Relaxed structures: R-3c ZnCO3(10-14) on I-42d CuBS2(110)

2 cells of ZnCO3(10-14) on 2 of CuBS2(110), with [20-2-1] along [1-10]; the film is strained by −3.0% and −3.6% in the plane and +3.7% along its normal. The learned potential PET-MAD placed the film on the substrate, for up to three pairs of terminations. DFT then relaxed up to 6 Å on each side of the interface, with the rest of the substrate held and the rest of the film rigid, and the same atoms of each slab alone.

The interface (B22C28Cu22O84S44Zn28), relaxed in r2SCAN+rVV10:
228
Lattice="4.3286 5.5453 0 -7.1041 5.5453 0 0 0 51.84" pbc="T T F"
S -5.333 6.143 6.604
S 0.383 6.143 6.604
S -1.297 3.591 7.228
S -2.685 9.137 7.228
Cu -4.691 8.105 7.391
Cu 1.025 8.105 7.391
B -6.685 5.457 7.534
B -0.969 5.457 7.534
S -0.821 0.784 8.63
Cu -4.451 5.575 8.631
Cu 1.266 5.575 8.631
S -2.209 6.329 8.63
B -0.667 2.723 8.826
B -2.055 8.269 8.826
S 1.162 3.326 9.05
S -0.226 8.872 9.05
S -1.689 3.298 10.402
S -3.077 8.843 10.402
B -3.548 2.778 10.6
B 2.168 2.778 10.6
Cu -1.385 5.52 10.602
Cu -2.772 11.065 10.602
S -5.016 6.385 10.754
S 0.7 6.385 10.754
S -4.326 3.612 12.162
S 1.391 3.612 12.162
Cu -0.694 2.773 12.348
B -4.246 5.545 12.348
B 1.47 5.545 12.348
Cu -2.082 8.318 12.348
S -2.39 6.092 12.534
S 3.326 6.092 12.534
S -5.248 6.092 13.921
S 0.468 6.092 13.921
B 0 0 14.107
Cu -3.552 2.773 14.107
Cu 2.164 2.773 14.107
B -1.388 5.545 14.107
S -1.468 3.612 14.292
S -2.855 9.158 14.292
S -0.774 0.84 15.679
S -2.161 6.385 15.679
B -0.694 2.773 15.865
Cu -4.246 5.545 15.865
Cu 1.47 5.545 15.865
B -2.082 8.318 15.865
S 1.162 3.319 16.051
S -0.226 8.865 16.051
S -1.696 3.319 17.438
S -3.084 8.865 17.438
Cu 0 0 17.624
B -3.552 2.773 17.624
B 2.164 2.773 17.624
Cu -1.388 5.545 17.624
S -5.02 6.385 17.81
S 0.697 6.385 17.81
S -4.326 3.612 19.197
S 1.391 3.612 19.197
Cu -0.694 2.773 19.383
B -4.246 5.545 19.383
B 1.47 5.545 19.383
Cu -2.082 8.318 19.383
S -2.39 6.092 19.569
S 3.326 6.092 19.569
S -5.248 6.102 20.973
S 0.479 6.074 20.981
B -0.007 0.011 21.145
B -1.385 5.532 21.134
Cu -4.901 8.328 21.117
Cu 0.802 8.292 21.112
S -1.455 3.604 21.342
S -2.833 9.171 21.328
S -0.811 0.855 22.714
S -2.148 6.394 22.687
B -0.661 2.774 22.929
B -2.004 8.335 22.885
Cu -4.281 5.648 23.033
S -0.163 8.909 23.035
S 1.193 3.358 23.067
Cu 1.438 5.598 23.063
B -4.759 7.925 24.137
Cu -1.09 5.505 24.413
S -1.604 3.331 24.55
S -3.042 8.671 24.482
Cu -2.796 10.903 24.496
B -3.534 2.791 24.657
S -5.183 6.401 24.954
S 0.757 6.488 25.072
O -4.202 3.583 25.674
O 0.982 3.411 26.616
O 4.052 5.244 26.739
O -2.623 6.05 26.724
C -3.928 3.766 26.936
Zn -0.921 3.534 27.112
Zn -4.511 6.426 27.307
O -1.226 1.563 27.431
Zn 1.218 6.355 27.444
C -0.237 0.749 27.458
O -2.897 3.341 27.504
C 1.897 3.625 27.454
C -1.638 6.31 27.457
O -4.189 8.367 27.51
O -4.821 4.415 27.576
O -0.671 5.466 27.57
Zn -2.358 9.15 27.632
O -1.505 7.423 28.113
O 0.766 1.028 28.212
O 1.885 4.627 28.263
O -0.326 3.402 29.469
O -3.794 6.199 29.465
O 0.904 7.02 29.454
O -2.673 9.752 29.564
Zn 0.417 1.68 30.221
C -0.32 4.412 30.235
O -1.337 5.212 30.242
Zn -0.967 7.203 30.234
Zn 2.526 4.445 30.273
O 2.883 6.443 30.276
C -3.811 7.201 30.262
C 1.878 7.239 30.255
O -4.831 7.981 30.285
O -0.663 9.208 30.298
C -1.672 10.003 30.317
Zn -3.176 4.476 30.358
O -2.475 2.699 31.048
O 0.661 4.684 31.018
O -2.827 7.444 31.047
O -5.994 5.482 31.075
O 0.097 2.314 32.303
O 3.235 4.277 32.31
O -3.455 5.087 32.303
O -0.317 7.05 32.31
Zn -1.786 2.542 33.095
C 1.061 2.554 33.107
O -1.496 4.524 33.128
Zn -5.338 5.314 33.095
C -2.491 5.327 33.107
Zn 0.378 5.315 33.096
C 3.244 5.297 33.09
O 2.252 6.104 33.063
O -5.048 7.297 33.128
Zn -3.174 8.088 33.096
C -0.308 8.07 33.09
O -1.3 8.877 33.063
O 1.071 3.578 33.882
O 4.212 5.54 33.887
O -2.481 6.351 33.882
O 0.66 8.313 33.887
O -1.113 2.369 35.138
O -4.665 5.141 35.138
O 0.077 5.951 35.131
O -3.475 8.723 35.131
Zn -0.418 0.634 35.923
Zn -3.97 3.407 35.923
C -1.104 3.388 35.917
Zn 1.746 3.405 35.922
O -2.096 4.195 35.89
C -4.656 6.161 35.917
Zn -1.806 6.178 35.922
C 1.041 6.191 35.934
O -5.648 6.968 35.89
C -2.511 8.964 35.934
O 2.037 5.388 35.956
O -1.515 8.161 35.956
O -0.136 3.631 36.714
O -3.688 6.404 36.714
O 1.051 7.215 36.709
O -2.501 9.988 36.709
O -0.719 1.269 37.958
O 2.42 3.233 37.965
O -4.271 4.042 37.958
O -1.132 6.005 37.965
C 2.429 4.252 38.745
O 1.437 5.059 38.718
C -1.123 7.025 38.745
Zn 1.727 7.042 38.75
O -2.115 7.832 38.718
Zn -1.825 9.815 38.75
C 0.246 1.51 38.762
O -2.311 3.48 38.783
C -3.307 4.283 38.762
Zn -0.438 4.271 38.751
O -5.863 6.253 38.783
Zn -3.99 7.043 38.751
O 0.255 2.534 39.537
O 3.397 4.495 39.542
O -3.297 5.306 39.537
O -0.155 7.268 39.542
O -0.755 4.887 40.793
O 2.407 6.884 40.791
O -4.307 7.66 40.793
O -1.145 9.656 40.791
C -1.921 2.349 41.567
Zn 0.954 2.357 41.612
O -2.93 3.139 41.594
O 1.239 4.351 41.587
C -5.473 5.122 41.567
Zn -2.598 5.13 41.612
C 0.227 5.136 41.566
Zn 3.087 5.152 41.611
O -6.482 5.912 41.594
O -2.313 7.124 41.587
C -3.326 7.908 41.566
Zn -0.465 7.925 41.611
O -0.925 2.59 42.333
O -4.477 5.363 42.333
O 0.219 6.159 42.333
O -3.333 8.932 42.333
O 1.605 2.2 43.666
O -1.947 4.973 43.666
O 2.777 5.748 43.664
O -0.775 8.521 43.664
Zn -1.216 3.199 44.294
Zn -4.768 5.972 44.294
Zn 0.882 6.024 44.294
Zn -2.67 8.797 44.294
C -0.576 0.503 44.474
O -3.113 2.47 44.518
C 1.661 3.218 44.476
C -4.128 3.276 44.474
O 0.631 4.008 44.523
O -6.665 5.243 44.518
C -1.892 5.99 44.476
O -2.921 6.78 44.523
O -0.597 1.533 45.19
O 2.667 3.45 45.188
O -4.149 4.306 45.19
O -0.885 6.222 45.188
